Relaxed point defects in CsZr2I9 (P2/c)

Each is one defect in a periodic cell, named by the atoms that it adds and removes. Nearby atoms may have rearranged, and its site needn't be the most stable one. Unless it was free, the lattice is the bulk crystal's, which may come from another functional.

Nb in place of one Zr atom (Cs4I36NbZr7, charge +1), relaxed in r2SCAN+rVV10:
48
Lattice="10.7185 -7.2407 -0.007 10.7185 7.2407 -0.007 5.2789 0 12.8758" pbc="T T T"
I 7.225 -4.296 0.627
I 1.866 0.639 0.683
I 12.581 0.628 0.691
I 7.299 2.952 0.665
Zr 13.48 -1.78 1.721
Zr 13.48 5.453 1.693
I 10.972 4.312 1.937
I 10.978 -2.945 2.029
I 5.509 -0.645 1.975
I 16.227 -0.624 1.983
Cs 20.023 0.573 3.044
I 14.748 -4.013 3.222
Cs 9.351 0.619 3.207
I 14.714 3.234 3.222
I 7.759 -2.953 4.487
I 18.496 -2.913 4.495
I 13.248 -0.614 4.481
I 13.204 6.61 4.464
Zr 5.249 -1.776 4.735
Zr 15.978 -1.784 4.735
I 11.492 -4.285 5.82
I 6.137 0.641 5.757
I 16.912 0.609 5.831
I 11.442 2.953 5.755
I 15.248 -2.968 7.109
I 9.846 -0.63 7.117
I 20.636 -0.541 7.098
I 15.304 4.309 7.131
Zr 10.759 1.794 8.145
Nb 21.472 1.809 8.078
I 19.061 2.917 8.288
I 13.425 -6.59 8.363
I 13.492 0.626 8.395
I 8.259 2.97 8.397
I 11.931 -3.27 9.6
Cs 17.23 -0.709 9.74
Cs 6.679 -0.552 9.676
I 12.012 4.018 9.651
I 21.162 0.657 10.776
I 15.707 -4.329 10.892
I 10.493 0.645 10.901
I 15.777 2.884 10.874
Zr 13.218 -5.488 11.154
Zr 13.247 1.77 11.157
I 24.807 -0.676 12.111
I 19.446 -2.937 12.209
I 14.101 -0.667 12.194
I 19.434 4.294 12.163

Nb in place of one Zr atom (Cs4I36NbZr7, charge -1), relaxed in r2SCAN+rVV10:
48
Lattice="10.7185 -7.2407 -0.007 10.7185 7.2407 -0.007 5.2789 0 12.8758" pbc="T T T"
I 7.268 -4.341 0.565
I 12.557 0.633 0.683
I 1.856 0.667 0.701
I 7.306 2.956 0.674
Zr 13.463 -1.786 1.72
Zr 13.467 5.487 1.709
I 10.957 -2.924 1.997
I 5.508 -0.621 1.961
I 16.205 -0.63 1.951
I 10.957 4.345 1.953
I 14.716 -3.997 3.236
Cs 9.358 0.609 3.212
Cs 20.056 0.704 3.163
I 14.723 3.247 3.208
I 7.755 -2.912 4.46
I 18.487 -2.869 4.478
I 13.206 -0.615 4.466
I 13.22 6.619 4.467
Zr 5.253 -1.77 4.715
Zr 15.967 -1.742 4.717
I 6.152 0.656 5.744
I 16.854 0.678 5.738
I 11.427 2.971 5.757
I 11.438 -4.323 5.931
I 15.268 -2.917 7.093
I 9.85 -0.619 7.129
I 15.336 4.296 7.11
I 20.615 -0.503 7.169
Zr 10.742 1.801 8.145
I 13.532 -6.685 8.274
I 13.502 0.655 8.392
Nb 21.693 1.804 8.437
I 8.247 2.952 8.398
I 19.109 2.933 8.482
I 11.967 -3.072 9.628
Cs 17.445 -0.596 9.571
I 12.008 4.019 9.649
Cs 6.552 -0.565 9.744
I 15.66 -4.321 10.806
Zr 13.013 -5.458 10.86
I 21.1 0.547 10.935
I 10.49 0.662 10.908
I 15.768 2.912 10.885
Zr 13.26 1.787 11.155
I 24.81 -0.598 12.095
I 19.395 -2.966 12.206
I 14.136 -0.64 12.17
I 19.44 4.323 12.202

Nb in place of one Zr atom (Cs4I36NbZr7, charge -2, atomic moments summing to 2.3 μB), loosely relaxed in r2SCAN+rVV10:
48
Lattice="10.7185 -7.2407 -0.007 10.7185 7.2407 -0.007 5.2789 0 12.8758" pbc="T T T"
I 7.295 -4.307 0.639
I 1.88 0.588 0.694
I 12.587 0.632 0.664
I 7.296 2.99 0.659
Zr 13.448 -1.795 1.69
I 5.588 -0.559 1.876
I 16.212 -0.641 1.943
Zr 13.623 5.459 1.911
I 10.951 -2.925 1.951
I 10.996 4.326 2.001
I 14.7 -4.01 3.214
Cs 20.148 0.638 3.212
I 14.721 3.077 3.205
Cs 9.274 0.628 3.259
I 7.717 -2.878 4.443
I 18.463 -2.904 4.496
Zr 5.087 -1.781 4.521
I 13.173 -0.652 4.459
I 13.134 6.694 4.544
Zr 15.962 -1.763 4.729
I 6.118 0.597 5.745
I 16.83 0.656 5.724
I 11.431 2.951 5.755
I 11.416 -4.34 5.856
I 15.28 4.335 7.049
I 15.253 -2.912 7.112
I 9.889 -0.628 7.127
I 20.564 -0.546 7.131
Zr 10.75 1.797 8.141
Nb 21.582 1.817 8.316
I 13.52 -6.616 8.369
I 13.524 0.668 8.385
I 8.237 2.914 8.393
I 19.018 2.922 8.418
Cs 17.451 -0.543 9.575
I 11.994 4.052 9.635
I 11.983 -3.098 9.652
Cs 6.631 -0.704 9.667
I 15.726 -4.3 10.874
I 21.155 0.622 10.924
I 10.511 0.661 10.911
I 15.754 2.98 10.902
Zr 13.126 -5.392 11
Zr 13.258 1.835 11.137
I 24.831 -0.553 12.148
I 19.417 -2.954 12.172
I 14.163 -0.585 12.164
I 19.423 4.338 12.254

Nb in place of one Zr atom (Cs4I36NbZr7, atomic moments summing to 0.9 μB), loosely relaxed in r2SCAN+rVV10:
48
Lattice="10.7185 -7.2407 -0.007 10.7185 7.2407 -0.007 5.2789 0 12.8758" pbc="T T T"
I 7.214 -4.318 0.601
I 1.852 0.648 0.679
I 12.577 0.632 0.691
I 7.287 2.947 0.669
Zr 13.467 -1.789 1.725
Zr 13.468 5.465 1.694
I 10.959 4.322 1.94
I 10.957 -2.936 1.99
I 5.499 -0.634 1.961
I 16.216 -0.637 1.971
Cs 20.041 0.624 3.128
I 14.726 -4.012 3.225
Cs 9.352 0.612 3.21
I 14.711 3.233 3.21
I 7.75 -2.939 4.463
I 18.477 -2.91 4.484
I 13.218 -0.626 4.477
I 13.209 6.606 4.456
Zr 5.245 -1.78 4.723
Zr 15.967 -1.77 4.735
I 6.139 0.643 5.746
I 11.447 -4.311 5.809
I 16.857 0.639 5.784
I 11.436 2.962 5.753
I 15.262 -2.956 7.107
I 9.84 -0.629 7.114
I 20.598 -0.555 7.061
I 15.3 4.297 7.116
Zr 10.746 1.792 8.137
Nb 21.518 1.798 8.186
I 13.445 -6.624 8.336
I 13.488 0.63 8.395
I 19.034 2.922 8.41
I 8.248 2.957 8.397
I 11.955 -3.209 9.6
I 12.003 4.011 9.645
Cs 17.335 -0.659 9.657
Cs 6.636 -0.584 9.683
I 15.687 -4.33 10.849
I 21.161 0.585 10.817
I 10.483 0.648 10.9
I 15.759 2.901 10.891
Zr 13.138 -5.47 11.047
Zr 13.243 1.775 11.156
I 24.815 -0.645 12.098
I 19.423 -2.955 12.208
I 14.116 -0.656 12.181
I 19.431 4.295 12.181
